Relaxed structures from a DFT study of these cases:
- an O vacancy near the interface of amorphous SiO2 on amorphous InGaZnO4
- an O vacancy with added N near the interface of amorphous SiO2 on amorphous InGaZnO4

They can include metastable forms and reference structures, such as a clean host or a free molecule. Learned potentials proposed many of the starting structures, and made any amorphous part.

A periodic cell (Ga20In20NO149Si35Zn20, charge +3, net moment 2 μB), relaxed in r2SCAN:
245
Lattice="11 0 0 0 11 0 0 0 26.3236" pbc="T T T"
O 7.679 10.01 0.132
Si 9.379 10.133 0.059
O 4.739 10.302 0.171
O 9.833 0.576 0.503
O 6.788 1.929 0.537
Zn 0.503 5.811 0.506
O 1.582 7.498 0.507
Zn 8.896 2.163 0.623
Ga 6.329 0.175 0.717
O 2.16 2.531 0.736
O 4.681 3.772 0.656
O 2.064 10.426 0.818
In 5.444 5.837 0.931
O 9.609 6.04 0.994
O 6.701 7.5 1.142
O 10.058 9.052 1.098
Ga 0.932 8.802 1.821
Zn 3.045 3.916 1.947
In 8.699 7.606 1.869
In 1.891 1.046 2.174
O 9.129 3.308 2.16
O 1.134 4.802 2.162
O 6.072 10.85 2.488
Zn 4.598 9.467 2.553
O 4.327 5.488 2.69
Ga 10.761 3.697 2.837
O 2.705 8.52 2.789
O 10.972 7.586 3.086
O 6.033 2.936 3.195
O 0.717 10.312 3.16
O 3.507 10.995 3.316
O 0.551 2.131 3.393
O 3.205 2.604 3.435
Zn 7.886 2.592 3.386
O 8.192 8.604 3.632
Zn 3.684 7.078 3.688
Ga 5.578 4.602 3.781
Zn 0.863 6.019 3.778
Zn 7.466 10.363 3.774
O 7.039 5.726 3.878
In 5.046 1.282 3.966
O 8.576 0.936 4.143
Ga 2.264 9.868 4.1
O 5.131 8.339 4.169
O 10.419 4.661 4.457
In 10.648 0.667 4.601
Zn 6.849 7.515 4.749
In 9.979 8.265 4.792
O 2.42 6.239 4.925
Ga 2.52 2.245 5.109
O 6.258 10.996 5.245
In 8.456 5.049 5.304
O 1.716 0.606 5.426
O 4.812 4.684 5.469
O 7.357 3.279 5.58
O 2.604 9.079 5.687
Zn 5.073 9.459 5.821
O 10.142 10.021 5.796
O 4.216 1.928 5.896
O 8.617 7.042 5.877
In 7.956 1.28 6.226
O 10.133 1.967 6.226
Zn 10.895 3.763 6.214
Ga 3.143 5.007 6.182
O 0.213 7.161 6.172
O 1.889 3.61 6.257
Ga 1.956 7.567 6.496
Ga 5.718 3.59 6.709
O 6.188 8.052 6.798
In 2.051 10.556 7.238
O 9.482 4.843 7.264
O 3.139 6.41 7.408
O 6.209 1.898 7.483
Ga 9.989 6.71 7.503
O 4.256 10.232 7.456
Ga 4.572 1.059 7.588
O 6.587 4.998 7.688
Zn 9.918 9.997 7.714
Zn 5.307 6.579 7.81
O 7.91 10.702 7.8
O 4.085 3.978 7.945
Ga 7.458 8.831 7.869
Zn 10.51 1.791 8.187
O 1.71 8.652 8.197
O 2.836 1.352 8.345
O 9.181 8.232 8.291
O 0.357 0.061 8.407
O 8.621 2.253 8.394
Ga 2.492 3.173 8.505
Ga 8.03 4.052 8.489
O 0.661 3.327 8.779
O 0.346 6.227 8.84
Ga 7.095 1.181 9.11
O 4.43 7.561 9.334
In 2.274 6.969 9.428
In 4.775 9.608 9.526
O 5.208 0.672 9.554
O 6.772 8.858 9.603
Ga 10.827 4.699 9.708
O 6.707 3.158 9.763
Zn 5.018 4.087 9.859
O 8.962 4.895 9.895
Zn 0.956 9.616 9.865
O 3.244 3.22 10.352
In 3.17 1.149 10.619
O 2.94 10.087 10.581
O 10.238 10.116 10.64
O 7.807 0.57 10.78
O 6.169 5.693 10.848
In 8.343 9.367 10.82
O 3.333 5.863 10.962
Ga 4.854 6.91 11.052
O 1.375 8.059 11.098
O 9.811 2.488 11.326
Ga 7.96 5.72 11.251
Ga 10.421 0.769 11.412
In 7.759 2.598 11.437
O 0.545 4.94 11.421
O 1.209 1.226 11.525
O 8.904 7.237 11.678
Zn 2.457 4.375 11.797
O 4.792 8.502 11.999
In 0.116 6.931 12.311
O 5.938 2.601 12.562
Zn 10.334 3.877 12.626
O 8.112 4.396 12.569
In 2.73 9.09 12.557
O 3.641 1.023 12.759
O 7.539 9.456 12.763
O 9.901 0.112 13.181
Zn 7.909 0.253 13.406
Si 5.045 1.51 13.392
O 2.524 3.429 13.515
Ga 5.759 9.216 13.476
O 5.945 0.201 13.645
In 1.585 1.46 13.555
Zn 8.479 7.905 13.569
O 10.355 8.47 13.593
O 10.341 5.557 13.733
N 2.073 7.206 13.666
O 1.311 10.332 13.743
Si 10.735 9.968 14.025
O 10.848 2.606 14.11
O 8.163 2.021 14.232
In 6.876 3.734 14.192
O 6.602 7.737 14.342
O 4.105 9.36 14.426
O 4.755 2.545 14.701
Si 3.304 3.342 14.936
O 1.977 7.265 14.874
Si 9.53 2.483 15.039
Si 9.767 5.466 15.227
O 6.219 5.249 15.261
O 9.023 4.006 15.429
O 8.566 6.577 15.392
Si 6.898 6.667 15.532
O 3.386 4.801 15.591
O 10.272 10.116 15.567
O 2.439 2.2 15.794
Si 4.091 9.802 16
O 9.797 1.574 16.322
O 10.962 5.561 16.262
O 2.776 10.703 16.326
O 5.429 10.677 16.256
O 7.941 10.766 16.629
Si 9.536 0.006 16.694
O 6.485 7.257 16.959
O 4.178 8.582 17.032
Si 2.578 1.12 17.086
Si 3.526 4.952 17.225
Si 6.533 0.178 17.316
O 6.369 1.792 17.491
O 4.548 3.743 17.488
O 2.013 4.774 17.775
Si 0.515 5.413 17.765
Si 5.135 7.544 17.82
O 4.219 6.224 17.884
O 1.246 1.199 17.956
O 3.838 1.382 18.052
O 10.137 10.684 18.14
Si 5.067 2.433 18.232
O 0.556 6.923 18.329
O 10.506 4.46 18.585
O 6.368 10.538 18.779
Si 0.076 0.712 18.982
O 5.672 8.075 19.252
O 10.127 1.958 19.367
O 2.586 8.055 19.648
O 5.417 2.824 19.747
Si 1.134 7.342 19.77
Si 10.324 3.48 19.864
Si 5.797 9.565 19.934
O 0.686 10.977 20.264
O 3.144 3.978 20.431
O 4.279 9.914 20.384
O 0.142 8.388 20.499
O 1.317 5.983 20.614
O 9.056 3.978 20.748
O 0.666 3.472 20.751
Si 4.688 3.767 20.846
O 5.311 5.263 20.945
Si 3.315 8.74 20.936
Si 1.796 4.538 21.129
Si 0.657 9.721 21.287
O 6.675 9.706 21.27
O 4.097 7.577 21.752
O 2.158 9.424 21.834
Si 5.087 6.358 22.125
O 4.818 3.019 22.262
Si 8.776 3.916 22.341
O 6.548 6.952 22.422
O 10.715 10.026 22.533
O 7.443 3.061 22.635
O 2.016 4.685 22.711
O 6 0.806 22.836
Si 6.675 10.336 22.788
O 8.961 8.065 22.853
O 10.123 3.349 23.028
O 8.593 5.404 23.03
Si 6.043 2.386 23.107
O 8.24 10.601 23.129
Si 7.928 6.888 23.224
O 4.46 5.563 23.419
Si 9.431 9.549 23.358
Si 2.99 5.05 23.933
O 5.987 9.359 23.857
Si 10.586 3.418 24.583
O 5.76 2.74 24.659
O 2.401 6.341 24.735
O 0.771 2.346 24.815
O 3.018 3.7 24.843
O 7.649 6.944 24.835
O 9.799 9.556 24.928
O 10.929 4.922 25.141
O 2.866 9.094 25.086
O 3.017 0.921 25.167
Si 2.271 2.372 25.44
O 9.159 3.17 25.358
In 8.739 5.266 25.647
In 6.235 8.444 25.629
Si 2.79 7.579 25.707
Si 3.158 10.472 25.922
Si 5.978 3.208 26.183
O 4.341 7.3 26.204
O 6.891 4.569 26.312

A periodic cell (Ga20In20NO149Si35Zn20, charge -1), relaxed in r2SCAN:
245
Lattice="11 0 0 0 11 0 0 0 26.3236" pbc="T T T"
O 4.775 10.304 0.034
Si 9.321 10.072 0.106
O 7.629 9.966 0.173
O 9.767 0.55 0.409
O 6.733 1.889 0.397
O 1.551 7.482 0.518
Zn 8.848 2.145 0.628
O 4.651 3.747 0.562
Zn 0.456 5.782 0.605
Ga 6.291 0.156 0.738
O 2.176 2.518 0.73
O 2.129 10.457 0.806
In 5.411 5.791 0.936
O 9.55 6.028 0.993
O 6.66 7.456 1.15
O 10.001 9.038 1.181
In 8.647 7.565 1.928
Ga 0.924 8.706 1.93
Zn 2.989 3.888 2.003
In 1.91 1.012 2.207
O 9.026 3.235 2.194
O 1.054 4.731 2.204
O 6.072 10.772 2.494
O 4.304 5.396 2.675
Zn 4.638 9.371 2.738
O 2.711 8.455 2.836
Ga 10.675 3.611 2.874
O 10.943 7.467 3.089
O 0.747 10.247 3.129
O 5.999 2.835 3.152
O 0.421 1.999 3.295
O 3.527 10.926 3.321
O 3.13 2.53 3.447
Zn 7.86 2.487 3.513
O 8.164 8.548 3.687
Ga 5.56 4.502 3.79
Zn 3.664 6.987 3.751
O 7.02 5.622 3.913
Zn 0.779 5.9 3.945
Zn 7.408 10.286 3.898
In 5.046 1.2 4.019
Ga 2.253 9.857 4.163
O 8.566 0.817 4.252
O 5.143 8.197 4.26
O 10.344 4.522 4.503
In 10.655 0.609 4.67
In 9.957 8.179 4.808
O 2.422 6.128 4.922
Zn 6.832 7.394 4.897
Ga 2.584 2.218 5.198
O 6.142 10.862 5.281
O 1.777 0.561 5.384
O 4.771 4.577 5.447
In 8.382 4.934 5.41
O 7.295 3.124 5.553
O 2.691 9.006 5.697
O 10.658 9.822 5.756
O 4.292 1.9 5.92
O 8.593 6.957 5.855
Zn 5.018 9.295 5.996
O 0.204 6.977 6.083
O 1.867 3.581 6.239
O 10.135 1.86 6.316
Zn 10.888 3.656 6.343
Ga 3.166 4.984 6.295
In 7.954 1.246 6.392
Ga 1.904 7.531 6.499
Ga 5.629 3.488 6.737
O 6.225 7.928 6.943
O 9.466 4.762 7.277
In 2.025 10.486 7.261
O 3.056 6.419 7.417
O 8.237 10.45 7.371
Ga 10.032 6.603 7.514
O 6.155 1.815 7.628
O 6.624 4.891 7.616
Zn 10.097 9.788 7.638
O 4.247 10.14 7.594
Ga 4.526 0.952 7.698
O 4.004 3.898 7.893
Ga 7.541 8.822 7.87
O 1.545 8.612 8.138
O 2.756 1.284 8.162
O 9.237 8.101 8.278
Zn 10.384 1.656 8.361
Zn 5.684 6.626 8.4
O 8.509 2.213 8.452
Ga 2.419 3.035 8.513
O 0.339 10.993 8.462
Ga 7.976 4.024 8.601
O 0.578 3.248 8.753
O 0.392 6.131 8.756
In 2.299 6.983 9.378
Ga 6.818 1.484 9.452
O 4.352 7.658 9.505
O 6.877 9.141 9.569
O 5.04 0.717 9.703
Ga 10.807 4.672 9.685
Zn 4.854 4.122 9.837
In 4.787 9.613 9.831
O 6.639 3.322 9.917
O 8.967 4.918 9.903
Zn 0.95 9.678 10.008
O 3.154 3.025 10.284
O 3.481 5.54 10.429
O 6.301 6.149 10.358
O 2.826 10.152 10.743
O 7.708 0.714 10.862
In 8.392 9.635 10.89
O 10.331 10.361 10.853
In 3.177 1.138 11.054
O 1.391 8.007 11.071
Ga 7.929 5.861 11.184
O 0.571 4.992 11.331
O 9.793 2.548 11.427
Ga 4.78 6.692 11.351
Zn 2.462 4.349 11.565
O 8.967 7.319 11.636
Ga 10.593 0.923 11.839
In 7.758 2.687 11.847
O 1.29 1.61 12.001
O 4.778 8.605 11.995
O 5.721 2.441 12.291
In 0.14 6.92 12.355
Zn 10.636 3.851 12.631
O 7.614 4.672 12.554
In 2.706 8.915 12.73
O 7.57 9.491 12.793
N 4.528 5.773 12.994
O 3.62 1.131 13.126
O 9.933 0.066 13.406
O 2.342 4.219 13.494
O 2.092 6.921 13.454
Zn 8.494 7.904 13.528
Ga 5.757 9.217 13.516
Si 5.148 1.565 13.551
O 10.212 5.511 13.644
O 5.947 0.146 13.717
Zn 7.919 0.215 13.674
O 10.374 8.405 13.685
In 5.858 4.361 13.81
O 1.37 10.139 13.755
Si 3.091 5.681 13.887
In 1.922 2.109 14.012
O 8.232 2.1 13.999
Si 10.834 9.89 14.135
O 10.858 2.69 14.165
O 6.677 7.805 14.425
O 4.084 9.211 14.516
O 5.158 2.609 14.752
Si 9.458 2.556 14.979
Si 9.749 5.46 15.191
O 8.666 6.664 15.444
O 9.086 4.032 15.547
O 6.38 5.311 15.533
O 3.367 5.662 15.502
Si 7.01 6.744 15.629
O 10.367 10.037 15.702
O 2.107 2.038 15.997
O 0.041 5.675 16.131
Si 4.048 9.689 16.077
O 9.701 1.554 16.226
O 5.37 10.59 16.302
O 2.739 10.525 16.505
O 7.894 10.749 16.499
Si 9.498 0.008 16.65
Si 3.578 5.123 17.008
Si 2.476 1.009 17.144
O 4.385 3.745 17.064
O 6.644 7.421 17.056
O 4.197 8.459 17.105
Si 6.508 0.184 17.251
O 6.318 1.786 17.392
Si 0.576 5.505 17.629
O 2.089 4.943 17.663
Si 4.967 2.533 17.924
Si 5.247 7.5 17.87
O 3.798 1.416 18.013
O 4.445 6.11 17.975
O 1.283 0.934 18.238
O 9.937 10.758 18.18
O 0.554 6.995 18.283
O 10.583 4.549 18.496
O 6.455 10.548 18.746
Si 10.925 0.707 19.047
O 10.078 2.066 19.295
O 5.712 8.08 19.328
O 5.364 3.094 19.406
O 2.592 8.112 19.604
Si 1.149 7.381 19.717
Si 10.344 3.578 19.761
Si 5.855 9.603 19.901
O 4.333 9.969 20.347
O 3.127 4.003 20.436
O 0.271 0.031 20.468
O 0.158 8.394 20.5
O 1.348 6.034 20.577
O 0.658 3.519 20.691
Si 4.711 3.845 20.656
O 9.118 4.111 20.706
O 5.269 5.357 20.863
Si 3.325 8.824 20.868
Si 1.783 4.577 21.092
Si 0.602 9.721 21.332
O 6.719 9.755 21.255
O 4.046 7.654 21.748
O 2.171 9.573 21.719
O 4.974 3.002 22.013
Si 5.018 6.402 22.069
Si 8.829 3.952 22.288
O 6.485 6.953 22.419
O 7.55 3.009 22.538
O 1.933 4.716 22.69
O 10.821 9.812 22.723
O 8.904 8.022 22.848
Si 6.744 10.345 22.781
O 6.068 0.815 22.869
Si 6.11 2.415 22.992
O 10.164 3.413 23.02
O 8.535 5.393 23.036
O 8.325 10.587 23.105
Si 7.852 6.871 23.231
O 4.385 5.56 23.332
Si 9.431 9.46 23.418
O 6.083 9.343 23.84
Si 2.931 5.064 23.896
O 5.777 2.875 24.513
Si 10.58 3.431 24.592
O 2.372 6.355 24.718
O 0.755 2.349 24.825
O 2.98 3.703 24.789
O 7.576 6.918 24.837
O 9.698 9.4 25
O 3.013 0.932 25.119
O 2.843 9.088 25.081
O 10.916 4.926 25.178
O 9.15 3.159 25.348
Si 2.265 2.374 25.438
In 8.711 5.26 25.64
Si 2.757 7.577 25.715
In 6.186 8.452 25.654
Si 3.171 10.484 25.894
Si 5.953 3.205 26.088
O 4.309 7.277 26.198
O 6.883 4.545 26.305

A periodic cell (Ga20In20NO149Si35Zn20, net moment 1 μB), relaxed in r2SCAN:
245
Lattice="11 0 0 0 11 0 0 0 26.3236" pbc="T T T"
Si 9.329 10.086 0.114
O 4.771 10.301 0.052
O 7.636 9.973 0.18
O 6.733 1.897 0.407
O 9.773 0.558 0.452
O 1.559 7.483 0.522
Zn 8.85 2.156 0.625
O 4.654 3.755 0.574
Zn 0.46 5.787 0.599
Ga 6.294 0.161 0.737
O 2.176 2.514 0.734
O 2.123 10.442 0.816
In 5.415 5.803 0.933
O 9.553 6.031 0.997
O 6.652 7.476 1.159
O 10.011 9.04 1.181
In 8.642 7.576 1.912
Ga 0.932 8.719 1.914
Zn 3.009 3.886 1.988
In 1.912 1.01 2.205
O 9.05 3.241 2.2
O 1.071 4.737 2.205
O 6.071 10.78 2.498
O 4.317 5.408 2.684
Zn 4.637 9.374 2.72
O 2.728 8.457 2.839
Ga 10.697 3.618 2.876
O 10.971 7.477 3.093
O 0.751 10.248 3.141
O 6.013 2.843 3.166
O 0.456 2.017 3.328
O 3.528 10.931 3.334
O 3.15 2.54 3.448
Zn 7.872 2.491 3.497
O 8.174 8.546 3.687
Ga 5.57 4.511 3.791
Zn 3.678 6.993 3.756
O 7.031 5.629 3.923
Zn 0.812 5.91 3.919
Zn 7.419 10.288 3.876
In 5.052 1.205 4.015
O 8.571 0.824 4.241
Ga 2.261 9.846 4.161
O 5.152 8.215 4.272
O 10.373 4.531 4.513
In 10.656 0.61 4.663
In 9.973 8.178 4.8
O 2.435 6.134 4.943
Zn 6.847 7.402 4.889
Ga 2.576 2.213 5.18
O 6.175 10.883 5.287
O 1.768 0.561 5.397
In 8.408 4.939 5.397
O 4.782 4.58 5.454
O 7.306 3.141 5.573
O 2.668 9.007 5.713
O 10.599 9.838 5.772
O 4.278 1.891 5.922
O 8.608 6.959 5.866
Zn 5.047 9.308 5.984
O 0.21 6.997 6.107
O 10.126 1.861 6.314
O 1.885 3.56 6.285
Zn 10.886 3.655 6.335
Ga 3.177 4.983 6.294
In 7.941 1.232 6.366
Ga 1.911 7.526 6.523
Ga 5.65 3.499 6.736
O 6.232 7.935 6.955
O 9.471 4.769 7.294
In 2.012 10.485 7.257
O 3.036 6.39 7.452
Ga 10.022 6.62 7.513
O 8.191 10.494 7.472
O 6.154 1.821 7.617
O 6.622 4.901 7.642
Zn 10.058 9.818 7.646
O 4.261 10.139 7.584
Ga 4.524 0.959 7.67
O 4.023 3.901 7.904
Ga 7.534 8.826 7.898
O 2.761 1.264 8.2
O 1.585 8.615 8.181
Zn 10.376 1.657 8.344
O 9.233 8.116 8.296
Ga 2.407 3.034 8.442
Zn 5.705 6.603 8.379
O 8.506 2.215 8.458
O 0.334 10.994 8.466
Ga 7.979 4.023 8.601
O 0.571 3.246 8.748
O 0.384 6.151 8.782
Ga 6.838 1.462 9.414
In 2.304 6.958 9.408
O 4.364 7.625 9.503
O 6.855 9.093 9.607
O 5.045 0.713 9.693
Ga 10.792 4.669 9.662
Zn 4.847 4.097 9.839
In 4.771 9.61 9.762
O 6.635 3.299 9.924
O 8.96 4.903 9.92
Zn 0.937 9.645 9.978
O 3.13 3.038 10.245
O 6.315 6.126 10.382
O 3.509 5.545 10.587
O 2.836 10.127 10.731
O 7.687 0.69 10.859
In 8.373 9.616 10.914
O 10.322 10.321 10.851
In 3.155 1.129 10.964
O 1.403 8 11.092
Ga 7.939 5.84 11.207
O 0.538 4.978 11.329
Ga 4.818 6.753 11.309
O 9.775 2.526 11.406
Zn 2.362 4.269 11.528
O 8.967 7.303 11.659
Ga 10.575 0.901 11.801
In 7.742 2.657 11.81
O 1.275 1.602 11.95
O 4.77 8.56 12.014
O 5.712 2.49 12.338
In 0.131 6.921 12.343
Zn 10.556 3.848 12.612
O 7.64 4.638 12.575
In 2.693 8.951 12.72
O 7.588 9.471 12.847
N 4.588 5.736 13.041
O 3.605 1.103 13.05
O 9.925 0.078 13.393
O 2.122 6.905 13.445
Si 5.11 1.531 13.533
O 2.446 4.193 13.465
Ga 5.756 9.208 13.517
O 10.239 5.513 13.647
Zn 8.508 7.881 13.553
O 5.934 0.129 13.66
Zn 7.913 0.215 13.713
O 10.401 8.413 13.681
O 1.366 10.194 13.754
In 5.955 4.217 13.884
Si 3.048 5.657 13.934
In 1.88 1.989 13.975
O 8.212 2.11 14.005
O 10.853 2.699 14.142
Si 10.827 9.908 14.131
O 6.595 7.708 14.357
O 4.073 9.211 14.505
O 5.11 2.523 14.781
Si 9.458 2.56 14.971
Si 9.749 5.467 15.186
O 8.637 6.664 15.389
O 9.08 4.04 15.531
O 6.361 5.279 15.549
O 3.393 5.69 15.513
Si 6.979 6.723 15.607
O 10.356 10.047 15.693
O 2.106 2.032 15.951
O 0.018 5.704 16.144
Si 4.043 9.694 16.072
O 9.709 1.564 16.215
O 5.373 10.589 16.276
O 2.732 10.53 16.487
O 7.888 10.772 16.47
Si 9.493 0.021 16.648
Si 3.578 5.131 17.032
O 6.628 7.425 17.017
Si 2.463 1.016 17.122
O 4.38 3.752 17.059
O 4.193 8.464 17.098
Si 6.5 0.193 17.239
O 6.304 1.793 17.382
O 2.078 4.956 17.643
Si 0.562 5.52 17.642
Si 4.955 2.536 17.925
Si 5.247 7.513 17.869
O 3.78 1.425 17.994
O 4.449 6.12 17.981
O 1.257 0.953 18.197
O 9.921 10.769 18.176
O 0.551 7.006 18.294
O 10.578 4.552 18.497
O 6.452 10.552 18.728
Si 10.918 0.717 19.04
O 10.069 2.072 19.296
O 5.734 8.09 19.313
O 5.351 3.096 19.404
O 2.594 8.107 19.611
Si 1.146 7.387 19.732
Si 10.34 3.582 19.769
Si 5.861 9.614 19.896
O 4.334 9.967 20.331
O 0.294 0.037 20.448
O 3.127 4.021 20.429
O 0.158 8.404 20.509
O 1.335 6.033 20.584
O 0.661 3.517 20.688
Si 4.709 3.853 20.66
O 9.118 4.122 20.712
O 5.276 5.363 20.863
Si 3.329 8.827 20.871
Si 1.78 4.578 21.097
O 6.72 9.773 21.25
Si 0.609 9.734 21.333
O 4.059 7.661 21.748
O 2.178 9.58 21.721
O 4.969 3.01 22.016
Si 5.026 6.406 22.073
Si 8.829 3.964 22.296
O 6.493 6.957 22.426
O 7.544 3.029 22.545
O 1.936 4.71 22.694
O 10.821 9.842 22.717
Si 6.745 10.359 22.78
O 6.067 0.827 22.87
O 8.911 8.039 22.86
Si 6.107 2.426 22.997
O 10.165 3.417 23.021
O 8.547 5.406 23.049
O 8.324 10.603 23.105
Si 7.861 6.884 23.239
O 4.387 5.563 23.333
Si 9.436 9.482 23.419
O 6.082 9.356 23.838
Si 2.935 5.06 23.898
O 5.773 2.881 24.52
Si 10.582 3.432 24.592
O 2.373 6.35 24.721
O 0.754 2.348 24.83
O 2.983 3.7 24.795
O 7.581 6.929 24.846
O 9.712 9.435 25.002
O 3.01 0.927 25.13
O 2.844 9.087 25.082
O 10.918 4.925 25.183
O 9.149 3.163 25.346
Si 2.264 2.372 25.439
In 8.715 5.265 25.637
In 6.188 8.46 25.649
Si 2.76 7.575 25.713
Si 3.168 10.478 25.899
Si 5.954 3.212 26.093
O 4.314 7.28 26.194
O 6.886 4.551 26.312

A periodic cell (Ga20In20NO149Si35Zn20, net moment 1 μB), relaxed in r2SCAN:
245
Lattice="11 0 0 0 11 0 0 0 26.3236" pbc="T T T"
Si 9.321 10.083 0.119
O 4.76 10.297 0.065
O 7.629 9.971 0.187
O 6.723 1.894 0.4
O 9.764 0.556 0.455
O 1.556 7.477 0.527
Zn 8.842 2.155 0.625
O 4.646 3.754 0.573
Zn 0.456 5.783 0.602
Ga 6.286 0.16 0.74
O 2.17 2.507 0.738
O 2.111 10.434 0.82
In 5.412 5.799 0.938
O 9.551 6.027 1.003
O 6.651 7.471 1.164
O 10.007 9.039 1.184
In 8.642 7.572 1.919
Ga 0.93 8.72 1.916
Zn 3.007 3.881 1.989
In 1.908 1.006 2.21
O 9.049 3.236 2.202
O 1.07 4.733 2.207
O 6.069 10.782 2.503
O 4.316 5.403 2.688
Zn 4.635 9.374 2.721
O 2.724 8.456 2.843
Ga 10.696 3.614 2.88
O 10.968 7.476 3.097
O 0.749 10.247 3.148
O 6.013 2.84 3.169
O 0.457 2.015 3.337
O 3.524 10.929 3.337
O 3.152 2.538 3.453
Zn 7.872 2.487 3.501
O 8.174 8.546 3.692
Ga 5.571 4.508 3.795
Zn 3.678 6.99 3.758
O 7.032 5.626 3.925
Zn 0.812 5.908 3.919
Zn 7.417 10.286 3.881
In 5.05 1.203 4.019
O 8.57 0.821 4.247
Ga 2.259 9.842 4.166
O 5.151 8.213 4.27
O 10.373 4.531 4.515
In 10.656 0.606 4.671
In 9.972 8.174 4.808
O 2.433 6.132 4.943
Zn 6.846 7.4 4.89
Ga 2.578 2.211 5.184
O 6.171 10.881 5.292
O 1.771 0.561 5.407
In 8.408 4.939 5.402
O 4.785 4.577 5.459
O 7.305 3.14 5.577
O 2.674 9.004 5.717
O 10.61 9.833 5.776
O 4.28 1.888 5.93
O 8.606 6.958 5.87
Zn 5.043 9.306 5.986
O 0.209 6.993 6.115
O 10.123 1.866 6.314
O 1.888 3.558 6.287
Zn 10.89 3.659 6.339
Ga 3.179 4.982 6.294
In 7.938 1.233 6.372
Ga 1.91 7.524 6.525
Ga 5.655 3.499 6.744
O 6.232 7.933 6.95
O 9.47 4.766 7.298
In 2.026 10.485 7.263
O 3.034 6.386 7.453
Ga 10.027 6.614 7.526
O 8.203 10.488 7.458
O 6.163 1.825 7.633
O 4.264 10.142 7.588
Ga 4.537 0.961 7.677
O 6.627 4.898 7.651
Zn 10.068 9.815 7.652
O 4.026 3.897 7.907
Ga 7.54 8.825 7.884
O 2.776 1.262 8.229
O 1.587 8.612 8.184
Zn 10.383 1.657 8.333
O 9.234 8.113 8.3
Ga 2.409 3.038 8.45
Zn 5.717 6.607 8.387
O 8.512 2.209 8.473
O 0.345 10.998 8.461
Ga 7.987 4.021 8.608
O 0.572 3.244 8.742
O 0.384 6.144 8.794
Ga 6.856 1.461 9.445
In 2.31 6.947 9.41
O 4.365 7.631 9.499
O 6.854 9.1 9.589
O 5.065 0.708 9.705
Ga 10.8 4.658 9.68
Zn 4.855 4.094 9.836
In 4.776 9.609 9.769
O 6.644 3.303 9.934
O 8.967 4.905 9.927
Zn 0.941 9.629 9.966
O 3.125 3.046 10.255
O 6.333 6.153 10.377
O 3.538 5.543 10.57
O 2.834 10.119 10.734
O 10.299 10.285 10.804
O 7.722 0.694 10.896
In 3.152 1.129 10.932
In 8.365 9.569 10.91
O 1.41 7.998 11.095
Ga 7.945 5.839 11.214
O 0.582 4.969 11.324
Ga 4.828 6.761 11.306
O 9.79 2.557 11.406
Zn 2.432 4.28 11.576
Ga 10.512 0.885 11.713
O 8.979 7.299 11.666
In 7.755 2.696 11.831
O 1.243 1.502 11.911
O 4.778 8.574 12.01
O 5.704 2.48 12.326
In 0.151 6.899 12.341
Zn 10.725 3.79 12.639
O 7.596 4.664 12.589
In 2.699 8.973 12.714
O 7.586 9.442 12.845
O 3.605 1.057 13.02
N 4.58 5.788 13.051
O 9.911 0.063 13.342
Si 5.099 1.52 13.519
O 2.433 4.293 13.476
O 2.122 6.995 13.483
Ga 5.752 9.202 13.526
Zn 7.897 0.222 13.633
O 10.273 5.478 13.631
Zn 8.515 7.865 13.561
O 5.931 0.119 13.65
O 10.429 8.413 13.665
O 1.348 10.262 13.81
In 5.894 4.223 13.879
In 1.758 1.551 13.981
O 8.218 2.099 13.988
Si 3.042 5.727 13.952
Si 10.788 9.912 14.124
O 10.877 2.619 14.155
O 6.577 7.718 14.391
O 4.053 9.227 14.506
O 5.11 2.503 14.771
Si 9.462 2.536 14.959
Si 9.763 5.449 15.162
O 8.64 6.646 15.336
O 9.104 4.022 15.51
O 6.367 5.258 15.545
O 3.4 5.754 15.533
Si 6.983 6.702 15.607
O 10.302 10.045 15.675
O 2.113 1.92 15.906
O 0.01 5.709 16.142
Si 4.043 9.665 16.087
O 9.681 1.551 16.221
O 5.348 10.597 16.282
O 7.86 10.758 16.504
O 2.721 10.457 16.555
Si 9.458 0.013 16.658
O 4.345 3.747 17.032
Si 3.574 5.146 17.032
O 6.674 7.371 17.046
Si 2.458 0.97 17.135
O 4.244 8.42 17.079
Si 6.473 0.198 17.251
O 6.285 1.8 17.379
O 2.073 4.975 17.646
Si 0.551 5.52 17.64
Si 4.932 2.543 17.91
Si 5.284 7.48 17.88
O 3.768 1.42 17.993
O 4.469 6.095 18.005
O 1.249 0.952 18.207
O 9.921 10.754 18.175
O 0.518 7.001 18.301
O 10.576 4.536 18.488
O 6.417 10.564 18.743
Si 10.908 0.709 19.043
O 10.056 2.063 19.295
O 5.75 8.082 19.32
O 5.325 3.112 19.385
O 2.57 8.089 19.613
Si 1.116 7.379 19.738
Si 10.335 3.572 19.765
Si 5.845 9.608 19.904
O 4.313 9.946 20.329
O 3.119 4.046 20.438
O 0.281 0.033 20.454
O 0.134 8.403 20.514
O 1.294 6.028 20.596
O 0.657 3.504 20.684
Si 4.701 3.86 20.654
O 9.117 4.119 20.709
O 5.287 5.36 20.869
Si 3.309 8.808 20.871
Si 1.762 4.577 21.103
Si 0.593 9.729 21.338
O 6.7 9.773 21.26
O 4.041 7.644 21.747
O 2.162 9.565 21.724
O 4.962 3.002 22.002
Si 5.018 6.398 22.078
Si 8.822 3.962 22.292
O 6.476 6.962 22.443
O 7.537 3.027 22.539
O 1.916 4.705 22.701
O 10.809 9.841 22.724
Si 6.731 10.36 22.789
O 6.056 0.828 22.878
O 8.899 8.039 22.862
Si 6.098 2.428 22.992
O 10.156 3.417 23.021
O 8.536 5.405 23.041
O 8.312 10.601 23.11
Si 7.852 6.881 23.242
O 4.374 5.549 23.331
Si 9.423 9.481 23.424
Si 2.923 5.051 23.901
O 6.07 9.361 23.851
O 5.765 2.892 24.514
Si 10.572 3.429 24.593
O 2.369 6.341 24.729
O 0.742 2.342 24.834
O 2.972 3.69 24.796
O 7.58 6.925 24.851
O 9.699 9.431 25.006
O 2.998 0.918 25.135
O 2.838 9.079 25.087
O 10.91 4.921 25.186
O 9.139 3.161 25.346
Si 2.252 2.364 25.442
In 8.71 5.262 25.644
Si 2.757 7.568 25.718
In 6.186 8.455 25.656
Si 3.159 10.47 25.906
Si 5.946 3.212 26.089
O 4.311 7.274 26.198
O 6.88 4.548 26.315
